Relaxed structures from a DFT study of these cases:
- AsH3 adsorbed on amorphous HfO2 with 6.7 OH per nm²
- the reaction AsH3 → AsH2* + H* (with the H going to the surface's O) on amorphous HfO2 with 6.7 OH per nm²
- the reaction AsH3 → AsH2* + H* on amorphous HfO2 with 6.7 OH per nm²
- the reaction O-H* + AsH3 → O-AsH2* + H2 on amorphous HfO2 with 6.7 OH per nm²

They can include metastable forms and reference structures, such as a clean host or a free molecule. Learned potentials proposed many of the starting structures, and made any amorphous part.

A slab (AsH15Hf28O63), relaxed in r2SCAN+rVV10 with the first 49 atoms held:
107
Lattice="11.0452 0 0 -0.3012 10.8186 0 0 0 30" pbc="T T F"
H 3.936 6.808 6
O 4.146 7.474 6.655
H 0.503 1.544 7.021
H 2.618 3.776 7.006
O 1.034 0.885 7.479
O 1.971 3.436 7.627
H 6.892 8.544 7.691
O 1.544 9.102 7.87
O 9.528 8.735 8.066
Hf 3.057 7.979 8.209
H 4.377 10.627 8.22
O 2.018 6.307 8.3
O 4.565 9.685 8.312
O 6.901 8.256 8.61
Hf -0.088 9.996 8.558
O 10.165 4.413 8.75
Hf 2.333 1.742 8.914
O 4.261 1.958 8.916
Hf 1.026 4.792 8.981
H 6.879 6.044 8.958
O 9.872 0.572 9.287
O 6.962 5.309 9.578
O 7.57 2.533 9.751
Hf 8.725 8.243 9.782
O 1.72 0.124 9.932
Hf 5.617 9.168 10.042
O 1.548 3.061 10.13
Hf 8.717 4.309 10.109
O 3.958 7.954 10.117
Hf 5.618 2.347 10.356
O 9.403 6.454 10.39
O 10.53 9.066 10.431
O 5.564 0.263 10.567
Hf 8.797 1.012 10.78
O 7.66 9.826 10.836
O 0.983 5.385 10.872
O 5.046 4.194 10.951
O 6.887 7.56 10.973
O 9.74 2.813 11.216
Hf 6.206 5.764 11.69
O 1.466 8.172 11.661
Hf 0.732 10.249 11.7
Hf -0.152 6.857 11.828
Hf 0.517 3.438 11.92
O 7.726 4.499 11.956
O 4.279 2.08 12.061
O 6.846 1.814 12.203
Hf 3.387 7.977 12.179
O 5.192 9.052 12.168
O 9.965 0.178 12.26
O 0.995 1.487 12.347
O 4.176 6.123 12.339
Hf 5.168 0.302 12.641
O 10.282 5.042 12.584
O 2.788 10.192 12.559
Hf 4.033 3.973 12.803
O 9.404 8.109 12.818
Hf 7.381 8.679 12.758
O 2.072 3.975 13.148
O 6.767 6.873 13.463
O 6.716 10.454 13.487
Hf 7.477 3.144 13.584
O 5.8 4.308 13.591
O 0.443 9.913 13.73
O 0.406 6.862 13.906
Hf 10.782 1.067 13.987
O -0.066 3.155 14.194
O 3.004 8.119 14.249
O 8.854 1.746 14.292
O 4.478 0.051 14.545
Hf 10.249 5.145 14.568
O 8.296 4.706 14.825
Hf 10.158 8.612 14.763
Hf 2.25 10.085 14.758
H 5.71 5 14.875
O 7.894 8.736 14.918
O 6.505 1.879 14.968
O 3.868 2.827 14.96
Hf 7.889 0.163 15.148
O 1.546 1.234 15.081
Hf 1.87 3.332 15.117
O 3.217 5.259 15.07
Hf 7.489 6.632 15.385
Hf 1.91 6.808 15.37
O 9.598 10.524 15.384
O 9.519 6.83 15.596
O 0.755 5.024 15.817
O 5.817 5.437 15.795
O 0.98 8.642 15.858
Hf 4.862 1.428 15.978
O 3.085 10.795 16.699
O 6.559 0.174 16.775
Hf 4.189 4.84 16.877
O 2.451 3.551 17.188
O 2.834 6.508 17.241
O 7.159 7.182 17.299
H 2.74 0.155 17.39
H 6.25 10.283 17.43
O 5.053 2.931 17.457
H 1.734 4.05 17.598
H 9.369 8.263 17.9
H 2.997 7.045 18.019
H 5.713 3.042 18.145
H 5.822 6.207 18.295
As 7.899 8.436 18.303
O 5.075 5.606 18.452
H 8.105 7.598 19.564

A slab (AsH17Hf28O63), relaxed in r2SCAN+rVV10 with the first 49 atoms held:
109
Lattice="11.0452 0 0 -0.3012 10.8186 0 0 0 30" pbc="T T F"
H 3.936 6.808 6
O 4.147 7.473 6.655
H 0.503 1.544 7.021
H 2.618 3.776 7.005
O 1.034 0.885 7.479
O 1.971 3.436 7.627
H 6.892 8.544 7.691
O 1.544 9.102 7.87
O 9.528 8.735 8.066
Hf 3.057 7.979 8.209
H 4.377 10.627 8.22
O 2.018 6.307 8.3
O 4.565 9.685 8.312
O 6.901 8.257 8.61
Hf -0.088 9.996 8.559
O 10.165 4.413 8.75
Hf 2.333 1.742 8.914
O 4.261 1.958 8.916
Hf 1.026 4.792 8.981
H 6.879 6.044 8.958
O 9.872 0.572 9.287
O 6.962 5.309 9.578
O 7.571 2.533 9.751
Hf 8.725 8.243 9.782
O 1.72 0.124 9.932
Hf 5.617 9.168 10.042
O 1.548 3.061 10.13
Hf 8.717 4.309 10.109
O 3.958 7.954 10.117
Hf 5.618 2.347 10.356
O 9.403 6.454 10.389
O 10.53 9.066 10.431
O 5.564 0.263 10.567
Hf 8.797 1.012 10.78
O 7.66 9.826 10.836
O 0.983 5.385 10.872
O 5.046 4.194 10.951
O 6.887 7.56 10.973
O 9.74 2.813 11.216
Hf 6.206 5.764 11.69
O 1.466 8.172 11.661
Hf 0.733 10.249 11.7
Hf -0.152 6.857 11.828
Hf 0.517 3.438 11.92
O 7.726 4.499 11.956
O 4.279 2.079 12.061
O 6.846 1.814 12.203
Hf 3.387 7.977 12.179
O 5.192 9.052 12.168
O 9.958 0.163 12.262
O 0.981 1.476 12.338
O 4.173 6.113 12.327
O 2.797 10.178 12.549
Hf 5.152 0.299 12.634
O 10.299 5.039 12.598
Hf 7.383 8.698 12.745
Hf 4.026 4.007 12.766
O 9.406 8.091 12.791
O 2.091 3.869 13.162
O 6.73 6.886 13.467
O 6.689 10.459 13.492
Hf 7.481 3.125 13.604
O 5.772 4.238 13.61
O 0.45 9.903 13.729
O 0.39 6.872 13.919
Hf 10.791 1.063 13.99
O -0.067 3.154 14.22
O 3.023 8.111 14.239
O 8.861 1.725 14.256
O 4.43 0.156 14.53
Hf 10.228 5.146 14.585
O 8.278 4.699 14.792
Hf 10.159 8.59 14.752
O 7.943 8.762 14.836
Hf 2.248 10.084 14.76
H 5.804 4.856 14.929
O 3.214 5.197 15.013
Hf 7.916 0.13 15.144
O 1.572 1.224 15.072
O 6.569 1.867 15.103
Hf 1.864 3.326 15.164
O 3.901 2.855 15.315
Hf 7.42 6.693 15.374
Hf 1.937 6.8 15.371
O 9.631 10.519 15.394
O 9.46 6.832 15.623
O 0.762 5.056 15.811
O 5.89 5.298 15.848
O 0.997 8.617 15.859
Hf 4.932 1.321 16.09
O 3.117 10.673 16.709
O 6.239 10.685 16.704
Hf 4.192 4.668 16.805
O 6.639 7.638 16.956
H 6.145 9.755 16.987
O 2.351 3.591 17.249
O 2.968 6.457 17.164
H 8.343 1.8 17.522
H 6.053 7.132 17.54
H 2.516 10.723 17.457
O 5.056 2.801 17.616
As 9.192 3.061 17.579
H 1.676 4.164 17.633
H 7.964 3.93 17.767
H 3.173 6.921 17.98
H 5.535 2.817 18.446
O 4.921 5.534 18.487
H 5.639 5.194 19.023
H 9.395 2.895 19.077
